Relaxed surfaces of TaC (R-3m)

Miller indices refer to the conventional cell with roughly a = 3.1 Å, c = 24.4 Å. A slab's termination, or an adsorbate's site, needn't be the most stable one. Unless it was free, the lattice is the bulk crystal's, which may come from another functional.

A (01-12) slab (15 C and 15 Ta atoms), relaxed in r2SCAN:
30
Lattice="3.1243 0 0 0 8.3339 0 0 0 27.8263" pbc="T T F"
C 0 1.792 7.745
Ta 1.562 0.27 8.135
C 0 7.143 8.574
Ta 1.562 2.905 8.656
Ta 1.562 5.821 9.307
C 0 4.189 9.787
C 1.562 1.247 10.095
Ta 0 8.008 10.714
Ta 0 2.44 11.297
C 1.562 6.578 11.265
Ta 0 5.169 11.847
C 1.562 3.567 12.459
C 0 0.67 12.736
Ta 1.562 7.394 13.293
Ta 1.562 1.824 13.913
C 0 5.991 13.913
Ta 1.562 4.589 14.533
C 0 2.979 15.09
C 1.562 0.082 15.368
Ta 0 6.814 15.979
Ta 0 1.209 16.529
C 1.562 5.405 16.561
Ta 0 3.974 17.113
C 1.562 2.402 17.731
C 0 7.794 18.039
Ta 1.562 6.162 18.519
Ta 1.562 0.744 19.171
C 0 4.84 19.253
Ta 1.562 3.379 19.692
C 0 1.857 20.081

A (01-15) slab (30 C and 30 Ta atoms), relaxed in r2SCAN:
60
Lattice="6.2486 0 0 1.5621 9.3025 0 0 0 26.7327" pbc="T T F"
Ta 4.684 1.272 7.766
C 6.248 8.633 8.416
C 3.109 5.379 8.569
C 6.266 5.365 8.561
Ta 1.59 6.911 8.593
Ta 4.662 6.922 8.598
C 3.123 8.432 8.61
C 3.22 2.176 8.881
C 6.155 2.178 8.876
Ta 1.553 3.83 8.881
Ta 4.687 3.898 8.908
Ta 0.055 0.069 9.817
Ta 3.068 0.074 9.814
C 1.55 7.244 10.711
C 4.701 7.241 10.705
Ta 6.26 5.587 10.844
Ta 3.114 5.582 10.863
C 1.56 4.039 10.957
C 4.687 4.058 10.996
Ta 3.132 2.527 11.163
Ta 6.24 2.526 11.162
C 1.559 0.845 11.289
C 4.685 0.84 11.339
Ta 3.121 8.064 12.195
Ta 6.248 8.089 12.17
Ta 1.563 4.261 13.147
C 3.125 5.969 13.093
C 6.25 5.977 13.089
Ta 4.688 4.275 13.162
C 3.124 2.744 13.366
C 6.249 2.744 13.366
Ta 1.561 1.214 13.571
Ta 4.686 1.228 13.586
C 1.561 8.814 13.643
C 4.686 8.822 13.64
Ta 4.69 6.727 14.537
Ta 1.562 6.703 14.562
C 1.564 4.649 15.394
C 4.689 4.644 15.443
Ta 3.116 2.962 15.569
Ta 6.257 2.962 15.571
C 1.561 1.431 15.737
C 4.689 1.45 15.776
Ta 1.551 9.204 15.889
Ta 4.697 9.209 15.869
C 3.11 7.55 16.027
C 6.261 7.547 16.021
Ta 3.181 5.414 16.919
Ta 6.193 5.42 16.916
Ta 1.562 1.59 17.824
Ta 4.695 1.659 17.851
C 3.028 3.313 17.852
C 6.342 3.311 17.857
C 4.688 6.359 18.123
Ta 3.149 7.869 18.134
Ta 6.221 7.88 18.14
C 3.139 0.109 18.164
C 6.231 0.124 18.171
C 1.563 6.158 18.317
Ta 1.564 4.216 18.967

A (01-18) slab (18 C and 18 Ta atoms), relaxed in r2SCAN:
36
Lattice="3.1243 0 0 0 10.8748 0 0 0 25.8853" pbc="T T F"
C 0 4.059 7.576
Ta 1.562 5.618 7.804
C 0 7.273 7.797
Ta 0 1.868 7.99
Ta 1.562 8.794 8.12
C 0 10.494 8.3
C 1.562 2.232 9.447
Ta 0 3.958 9.774
Ta 1.562 0.032 9.897
C 1.562 5.473 9.896
Ta 0 7.008 10.065
C 1.562 8.66 10.247
C 0 0.476 11.503
Ta 1.562 2.156 11.803
C 0 3.686 11.938
Ta 0 9.144 11.917
Ta 1.562 5.235 12.082
C 0 6.908 12.373
C 1.562 9.559 13.513
Ta 0 0.357 13.803
C 1.562 1.907 13.948
Ta 1.562 7.324 13.969
Ta 0 3.436 14.082
C 1.562 5.116 14.382
C 0 7.808 15.638
Ta 1.562 9.46 15.821
C 0 0.12 15.989
Ta 0 5.56 15.988
Ta 1.562 1.635 16.111
C 0 3.361 16.438
C 1.562 5.973 17.585
Ta 0 7.673 17.765
Ta 1.562 3.725 17.896
C 1.562 9.195 18.088
Ta 0 10.849 18.081
C 1.562 1.533 18.309
